Relaxed structures: P-6m2 MoP(10-11) on P6/mmm TaB2(10-11)

1 cell of MoP(10-11) on 1 of TaB2(10-11), with [1-210] along [1-210]; the film is strained by +0.4% and −4.6% in the plane and +1.4% along its normal. The learned potential PET-MAD placed the film on the substrate, for up to three pairs of terminations. DFT then relaxed up to 6 Å on each side of the interface, with the rest of the substrate held and the rest of the film rigid, and the same atoms of each slab alone.

The interface (12 B, 6 Mo, 6 P and 6 Ta atoms), relaxed in r2SCAN+rVV10:
30
Lattice="3.082 0 0 -1.541 4.2523 0 0 0 38.4" pbc="T T F"
B 0.002 1.838 7.341
B 1.542 2.491 7.616
Ta 1.542 0.058 7.747
B 1.542 3.587 9.382
Ta 0.002 1.771 9.738
B 0 4.177 10.061
B 1.541 1.073 11.452
Ta 1.541 3.482 11.795
B 0 1.632 12.143
B 0 2.749 13.529
Ta 1.546 0.9 13.872
B 1.541 3.311 14.225
B 0.008 0.174 15.607
Ta 0.011 2.566 15.95
B 1.549 0.73 16.315
B 1.548 1.888 17.707
Ta 0.006 0.04 17.988
B 0.01 2.471 18.387
Mo 1.552 1.888 20.053
P 0.011 0.047 20.467
Mo 0.012 3.731 22.231
P 1.552 1.892 22.545
Mo 0.011 1.334 24.34
P 0.01 3.75 24.684
Mo 1.551 3.185 26.465
P 0.008 1.348 26.812
Mo 1.55 0.757 28.579
P 1.551 3.152 28.922
Mo 0.011 2.489 30.584
P 1.552 0.676 31.11

The strained slab of P-6m2 MoP(10-11) alone (6 Mo and 6 P atoms), relaxed in r2SCAN+rVV10:
12
Lattice="3.082 0 0 -1.541 4.2523 0 0 0 24" pbc="T T F"
P 1.54 4.251 6.509
Mo 1.543 1.852 6.62
Mo 0.001 3.632 8.558
P 1.542 1.804 8.905
Mo 0.001 1.236 10.706
P 0 3.651 10.991
Mo 1.54 3.059 12.798
P -0.002 1.222 13.145
Mo 1.54 0.631 14.912
P 1.54 3.026 15.255
Mo 0.001 2.362 16.917
P 1.541 0.55 17.442
